Relaxed structures: amorphous Zn62Si18Sn12In8 oxide

A learned potential made each cell by melting and quenching, and DFT then relaxed it at 0 K.

A cell of the glass, with its volume free (In4O59Si8Sn5Zn27), relaxed in r2SCAN+rVV10:
103
Lattice="10.7487 0 0 0 10.7487 0 0 0 10.7487" pbc="T T T"
O 4.852 3.651 0.018
Zn 1.779 2.16 0.141
Sn 7.669 5.895 0.116
O 4.55 9.011 0.149
O 9.442 4.888 0.188
O 0.206 8.147 0.23
Zn 0.142 6.173 0.3
Zn 10.117 0.38 0.402
Zn 2.375 9.716 0.403
O 5.757 0.909 0.55
In 6.57 9.692 0.499
O 3.086 0.87 0.788
Zn 4.549 7.218 0.836
O 6.533 7.374 1.008
O 10.697 2.077 1.151
Sn 8.845 3.075 1.267
O 7.264 4.396 1.46
Si 4.501 0.988 1.616
Zn 2.446 5.377 1.713
O 2.101 3.536 1.753
Zn 5.462 3.929 1.903
O 9.107 7.131 2.044
O 1.787 9.353 2.131
O 9.807 10.157 2.133
O 0.805 6.315 2.209
O 8.088 1.465 2.281
Sn 0.094 8.335 2.281
O 3.615 6.73 2.423
O 4.604 10.383 2.528
O 4.659 2.294 2.603
Zn 7.453 7.764 2.767
Si 8.619 0.122 2.999
Sn 0.805 2.696 2.978
O 9.772 3.707 2.993
O 7.337 9.757 2.959
Zn 9.869 5.617 3.087
Zn 2.752 10.353 3.497
O 5.511 4.748 3.694
O 1.321 0.988 3.796
Si 3.654 7.077 3.99
O 7.608 6.415 4.227
Zn 5.676 10.255 4.162
O 5.265 7.378 4.303
O 10.42 8.521 4.312
Zn 4.64 3.108 4.426
O 2.775 8.358 4.442
O 9.135 0.509 4.525
Si 6.094 5.948 4.622
O 1.23 3.633 4.757
O 3.256 5.793 4.906
O 10.276 5.867 5.035
O 3.986 0.009 5.076
Zn 9.034 7.476 5.15
Zn 0.272 0.257 5.288
Zn 1.414 5.585 5.501
O 6.083 2.547 5.636
Zn 1.024 8.136 5.619
O 3.405 2.684 5.941
O 6.512 10.517 5.944
In 7.898 1.429 6.003
Si 1.816 2.908 6.105
Zn 9.369 4.646 6.08
Zn 3.312 9.314 6.148
O 5.869 5.625 6.193
O 1.359 9.846 6.44
O 0.87 1.723 6.644
In 4.814 1.165 6.685
O 8.07 7.719 6.821
O 8.371 3.339 6.888
Zn 3.949 6.278 6.911
O 2.008 6.991 6.868
Zn 6.62 8.944 7.064
O 1.599 4.205 7.161
O 4.631 8.227 7.248
In 6.284 3.981 7.421
O 8.969 0.567 7.572
O 9.437 5.623 7.796
Si 8.996 7.138 8.046
O 3.603 0.187 8.055
O 10.259 8.172 8.181
Zn 1.62 10.506 8.223
Zn 10.42 1.538 8.269
O 6.13 1.977 8.263
O 4.399 4.882 8.31
Zn 1.318 7.492 8.603
Si 1.22 4.26 8.759
Zn 7.637 0.605 8.947
Sn 4.36 9.324 8.934
O 6.337 9.737 8.922
O 10.735 3.281 9.027
Zn 8.886 3.953 8.956
O 7.073 4.765 9.288
O 2.397 8.933 9.342
O 1.062 5.726 9.377
O 8.25 7.324 9.517
O 2.509 3.582 9.581
O 0.744 0.605 9.729
Si 3.891 4.54 9.816
Zn 9.569 8.865 9.919
O 8.256 2.355 10.2
Zn 6.264 2.496 10.16
O 8.443 10.28 10.485
O 3.496 5.848 10.694

A cell of the glass, with its volume free (In4O56Si7Sn5Zn26), relaxed in r2SCAN+rVV10:
98
Lattice="10.5497 0 0 0 10.5497 0 0 0 10.5497" pbc="T T T"
O 8.619 5.634 0.103
O 3.189 5.282 0.528
O 1.835 10.231 0.564
O 0.604 4.634 0.843
O 6.193 6.401 0.794
O 3.51 7.889 0.787
O 2.595 2.814 1.074
O 4.32 0.515 1.207
Zn 9.599 3.437 1.226
O 9.855 9.999 1.173
O 7.196 10.249 1.199
Si 7.578 5.696 1.314
Si 2.12 4.352 1.384
Zn 10.237 6.412 1.352
Zn 5.407 3.622 1.809
O 7.414 4.153 1.842
Si 8.629 0.038 1.998
O 8.735 1.645 2.117
Sn 4.647 6.897 2.128
Zn 1.016 9.444 2.129
Zn 2.82 1.294 2.335
O 8.354 6.549 2.485
Zn 5.664 10.548 2.52
O 0.477 7.68 2.566
O 4.897 5.095 2.949
O 5.782 8.4 2.882
O 5.965 2.167 2.989
O 2.043 4.896 2.954
O 9.641 3.804 3.227
O 8.474 9.859 3.447
Sn 7.8 2.845 3.514
Zn 7.579 8.115 3.521
O 3.434 7.533 3.604
O 2.072 10.455 3.551
O 2.982 2.63 3.854
In 1.575 6.881 4.044
In 0.959 3.487 4.248
Zn 8.92 5.648 4.215
Zn 4.573 1.769 4.472
O 5.263 10.535 4.452
Zn 3.923 4.487 4.576
Zn 4.523 8.737 4.596
O 0.337 1.536 4.751
Si 1.473 0.38 5.023
O 0.136 5.619 4.97
Zn 9.348 0.123 5.076
O 7.916 1.569 5.083
O 7.699 4.294 5.08
O 7.765 7.07 5.14
O 0.549 9.698 5.597
O 5.053 3.23 5.688
Zn 6.615 0.15 5.837
O 4.592 5.926 5.895
O 1.864 4.033 6.085
O 2.019 7.262 6.12
O 2.545 0.86 6.189
In 6.576 5.658 6.291
Zn 8.108 2.957 6.454
O 4.578 8.788 6.547
O 8.192 9.822 6.538
Zn 8.499 7.934 6.74
Sn 0.875 5.652 6.88
O 5.489 1.116 7.163
Si 5.281 2.728 7.209
Zn 2.31 2.583 7.277
Sn 3.71 7.128 7.292
Zn 0.928 8.807 7.331
Zn 3.921 10.444 7.308
O 10.227 7.243 7.447
O 9.423 2.123 7.506
O 6.66 3.465 7.765
O 7.56 6.564 7.899
Zn 8.898 0.295 8.035
O 10.114 4.585 8.073
O 4.016 3.149 8.168
O 2.363 5.738 8.269
O 0.033 10.065 8.616
Si 10.109 3.053 8.66
O 2.724 8.499 8.681
O 4.877 6.418 8.773
O 1.077 2.497 8.869
Zn 9.275 6.24 8.954
O 3.321 0.628 9.071
O 7.434 0.727 9.339
Zn 4.401 4.7 9.438
Zn 6.481 7.267 9.422
Zn 1.287 0.682 9.537
Zn 7.17 2.689 9.648
O 7.998 8.686 9.73
O 5.556 9.284 9.815
O 9.132 2.927 9.962
In 2.172 6.859 10.025
Zn 9.951 8.965 10.089
Si 7.018 9.925 10.119
O 0.18 7.233 10.192
Zn 3.967 2.054 10.26
Sn 3.635 9.654 10.392
O 5.463 3.291 10.453

A cell of the glass, with its volume free (In4O59Si8Sn5Zn27), relaxed in r2SCAN+rVV10:
103
Lattice="10.8628 0 0 0 10.8628 0 0 0 10.8628" pbc="T T T"
Si 10.243 8.347 0.003
O 1.894 10.413 0.04
Si 4.607 6.498 0.231
O 9.303 6.991 0.173
O 3.592 7.771 0.335
O 6.48 3.731 0.372
O 6.742 8.899 0.422
O 9.589 2.906 0.524
Zn 4.509 3.561 0.848
Zn 4.86 9.197 0.873
O 1.168 2.219 0.951
Zn 7.848 10.415 1.021
Sn 2.595 0.856 1.295
Zn 7.601 7.353 1.265
O 5.693 6.519 1.459
O 10.716 8.776 1.492
O 9.581 0.31 1.669
O 4.372 10.812 1.738
Zn 6.812 4.089 2.168
Zn 9.689 2.163 2.342
Si 10.638 10.13 2.351
O 1.216 10.785 2.693
O 4.8 3.701 2.761
O 2.856 1.931 3.112
O 7.987 2.782 3.076
O 8.243 7.93 3.093
O 3.733 8.482 3.098
O 7.197 10.344 3.077
Zn 5.274 6.314 3.392
O 7 5.344 3.573
Si 4.249 2.537 3.735
O 1.169 7.624 3.745
In 4.833 10.102 3.719
O 9.881 9.851 3.812
O 5.315 1.336 3.885
Zn 7.217 1.286 3.949
Si 8.294 9.368 3.853
O 3.451 6.066 4.043
Zn 1.3 1.264 4.144
Si 2.768 7.582 4.058
O 10.457 2.217 4.186
Zn 8.094 4.003 4.547
Zn 7.962 6.697 4.56
O 5.855 7.632 4.78
Zn 0.208 6.58 5.033
Zn 0.149 3.734 5.166
O 9.502 5.344 5.153
O 3.949 2.975 5.298
O 7.897 9.41 5.407
Zn 1.059 9.287 5.457
O 2.731 8.143 5.598
O 1.54 0.274 5.736
O 1.293 5.077 5.732
O 4.572 10.395 5.744
O 7.655 1.294 5.847
In 3.356 4.929 5.835
Zn 9.568 1.499 6.054
O 7.435 4.037 6.339
Si 5.956 7.222 6.342
Zn 3.866 1.189 6.447
O 10.698 8.074 6.386
O 7.583 6.945 6.594
Zn 6.449 10.24 6.608
O 5.022 5.934 6.719
O 0.156 2.605 6.913
Zn 9.08 8.969 6.896
Zn 3.615 9.083 7.01
Sn 6.782 2.481 7.319
In 8.769 5.354 7.278
O 10.043 10.836 7.347
O 5.525 8.436 7.352
Sn 1.059 0.831 7.704
O 5.594 0.91 7.697
O 2.802 1.757 7.939
Zn 0.945 4.249 7.878
O 2.882 4.617 7.916
Zn 0.859 7.399 7.943
O 10.594 5.827 8.129
O 2.013 9.93 8.051
O 7.709 9.715 8.178
O 2.792 7.568 8.361
O 8.366 2.105 8.471
Zn 3.997 6.109 8.456
O 5.554 3.389 8.657
Zn 3.573 3.182 8.994
Sn 8.917 0.246 9.081
O 8.262 4.804 9.243
Zn 6.303 8.684 9.262
O 10.793 1.292 9.547
Zn 6.391 4.904 9.612
O 5.529 6.685 9.69
O 4.577 9.774 9.706
In 5.301 0.859 9.799
O 0.508 3.933 9.824
Sn 2.557 8.981 9.796
O 0.65 8.023 9.902
Zn 9.991 5.407 10.024
Zn 7.976 2.885 10.314
O 9.346 9.583 10.308
O 7.331 0.813 10.469
Si 0.142 2.566 10.616
O 3.828 2.019 10.744
O 3.837 5.112 10.813

A cell of the glass, with its volume free (In4O59Si8Sn5Zn27), relaxed in r2SCAN+rVV10:
103
Lattice="10.7512 0 0 0 10.7512 0 0 0 10.7512" pbc="T T T"
Zn 4.45 4.396 0.337
O 6.413 0.539 0.568
Zn 1.804 5.804 0.634
O 8.989 5.904 0.662
Zn 3.172 0.034 0.81
O 9.494 0.184 0.772
O 2.788 7.543 0.927
Zn 5.755 2.316 1.031
O 3.572 1.892 1.052
Si 2.132 2.667 1.064
Zn 8.666 9.096 1.259
O 7.785 2.816 1.35
O 2.573 4.215 1.482
In 4.853 7.799 1.479
O 1.473 10.291 1.56
O 6.835 8.915 1.765
O 4.532 9.855 1.822
O 5.381 3.977 1.944
Si 6.098 10.378 1.878
O 0.975 2.196 2.075
Si 9.598 5.75 2.148
In 1.176 8.322 2.074
O 0.43 6.244 2.276
Sn 10.74 0.502 2.492
O 9.605 4.165 2.596
O 10.011 9.162 2.665
Si 8.491 2.947 2.788
O 4.934 6.534 3.06
O 6.395 0.451 3.249
O 9.131 1.508 3.31
In 4.016 4.407 3.303
O 8.743 6.555 3.275
O 2.414 8.63 3.796
O 7.578 3.476 4.038
Zn 3.509 7.246 4.349
Zn 9.511 8.192 4.252
Zn 0.766 5.522 4.356
O 2.634 5.457 4.376
Zn 6.234 7.071 4.401
O 0.593 0.171 4.497
Zn 7.936 0.279 4.467
O 3.561 0.873 4.665
Zn 8.542 5.062 4.687
Zn 5.231 10.521 4.833
O 6.376 8.927 4.894
O 4.567 3.441 5.114
O 0.103 7.202 5.177
Sn 2.296 10.094 5.157
Zn 6.388 2.864 5.426
O 1.474 2.971 5.396
O 10.219 4.529 5.398
O 8.994 9.743 5.507
O 7.639 6.416 5.661
O 4.72 6.684 5.764
O 6.635 0.883 6.024
Sn 3.203 2.286 6.137
Si 0.121 3.291 6.227
O 3.921 9.6 6.241
O 9.725 2.094 6.344
Zn 3.459 5.344 6.264
Zn 7.694 8.624 6.299
In 10.495 0.1 6.553
O 1.134 9.095 6.618
Si 0.629 7.508 6.696
O 1.801 6.431 7.044
Zn 4.95 8.17 6.964
O 2.123 0.84 7.096
O 7 3.785 7.098
O 3.319 3.852 7.515
Sn 7.128 5.783 7.469
Si 6.225 0.719 7.652
O 4.826 1.627 7.651
O 6.815 7.781 7.733
Zn 8.525 2.62 7.848
O 0.442 3.674 7.772
O 10.159 7.484 7.778
Zn 3.673 10.422 8.034
O 5.283 5.644 8.248
Zn 5.142 3.513 8.345
O 5.717 10.029 8.254
Zn 1.832 4.968 8.383
O 10.49 0.353 8.596
O 7.473 1.136 8.558
O 3.688 7.835 8.623
Zn 1.479 1.094 9.026
O 8.352 5.585 8.983
Si 4.483 6.602 9.3
Zn 6.769 8.753 9.432
O 8.959 2.954 9.711
Zn 10.696 3.571 9.72
Sn 9.78 6.86 9.676
O 2.707 10.376 9.686
O 0.562 5.466 9.902
O 3.415 5.542 9.945
Zn 2.264 8.474 9.867
Zn 10.21 9.883 9.974
O 5.921 3.555 10.096
O 8.575 8.543 10.096
O 1.569 2.626 10.256
O 5.569 7.263 10.353
Zn 7.752 4.299 10.515
O 0.416 8.21 10.485
Zn 8.206 1.349 10.589

A cell of the glass, with its volume free (In2O56Si8Sn5Zn27), relaxed in r2SCAN+rVV10:
98
Lattice="10.5554 0 0 0 10.5554 0 0 0 10.5554" pbc="T T T"
O 3.424 2.837 0.132
Zn 8.476 6.031 0.101
O 1.795 8.675 0.144
Sn 6.64 10.281 0.187
O 10.164 7.144 0.297
O 6.988 8.356 0.532
O 4.715 10.428 0.744
O 10.184 0.438 1.292
O 0.817 2.803 1.286
O 6.043 2.836 1.3
Sn 2.413 4.506 1.308
O 4.104 5.649 1.26
Zn 9.621 3.639 1.36
O 6.705 6.016 1.385
O 2.29 0.624 1.717
Zn 4.072 1.81 1.722
Si 0.838 1.293 1.93
O 9.233 5.337 1.993
Si 6.932 7.537 1.953
Zn 1.817 9.243 1.971
O 7.3 0.023 2.139
Zn 5.532 4.546 2.182
O 1.701 6.054 2.514
Sn 10.336 6.832 2.5
Zn 3.653 7.025 2.644
Zn 9.097 9.802 2.632
O 3.215 3.406 2.722
O 8.342 7.806 2.748
Zn 4.913 9.834 2.719
O 5.654 8.005 2.885
O 0.248 8.716 2.857
In 6.895 1.926 2.964
O 8.882 2.617 2.951
O 3.216 8.92 3.278
O 4.987 1.089 3.392
O 0.62 1.499 3.566
O 6.23 3.887 3.853
Si 9.955 2.509 4.158
Zn 2.09 3.198 4.234
O 3.853 6.245 4.44
O 0.292 3.777 4.604
O 7.055 6.411 4.715
O 10.463 6.615 4.682
O 8.893 9.731 4.663
Zn 1.916 6.531 4.811
Zn 5.377 7.399 4.894
Zn 8.561 7.739 4.906
Zn 2.442 9.686 4.881
Si 6.908 4.808 5.028
Zn 4.483 1.709 5.146
O 9.318 1.668 5.388
O 8.284 4.134 5.46
O 3.29 3.042 5.62
Si 9.545 0.083 5.827
Zn 3.974 4.758 5.807
Zn 9.864 5.116 5.784
O 2.032 8.172 5.996
O 3.36 0.291 6.132
O 6.041 0.996 6.159
O 0.551 10.288 6.154
O 5.836 4.761 6.286
O 5.064 8.314 6.603
O 2.601 5.828 6.749
Zn 0.24 8.143 6.716
O 8.97 7.74 6.836
Zn 7.614 1.773 6.852
O 8.692 0.162 7.202
Sn 4.983 10.406 7.412
Zn 1.897 0.413 7.487
Sn 3.221 7.658 7.562
O 10.14 4.704 7.773
O 7.87 3.228 8.015
Zn 6.648 4.788 7.971
Zn 8.391 9.05 8.123
O 2.865 3.406 8.315
In 1.584 5.127 8.353
Zn 6.084 7.645 8.406
O 3.462 9.472 8.409
O 1.183 7.371 8.535
O 4.718 1.429 8.75
Si 9.319 3.595 8.677
O 6.451 9.55 8.692
O 10.253 2.317 8.896
O 4.377 6.744 8.875
Si 4.134 2.884 9.185
O 7.123 6.215 9.152
O 1.617 0.69 9.325
O 5.422 3.915 9.329
O 10.002 9.237 9.285
Zn 9.916 0.582 9.824
Zn 1.485 2.562 9.756
Si 0.496 8.124 9.891
O 7.86 1.069 9.994
Zn 7.003 2.821 10.169
O 8.757 4.063 10.173
Zn 3.036 10.244 10.211
O 1.268 4.727 10.294
Zn 5.355 5.814 10.284
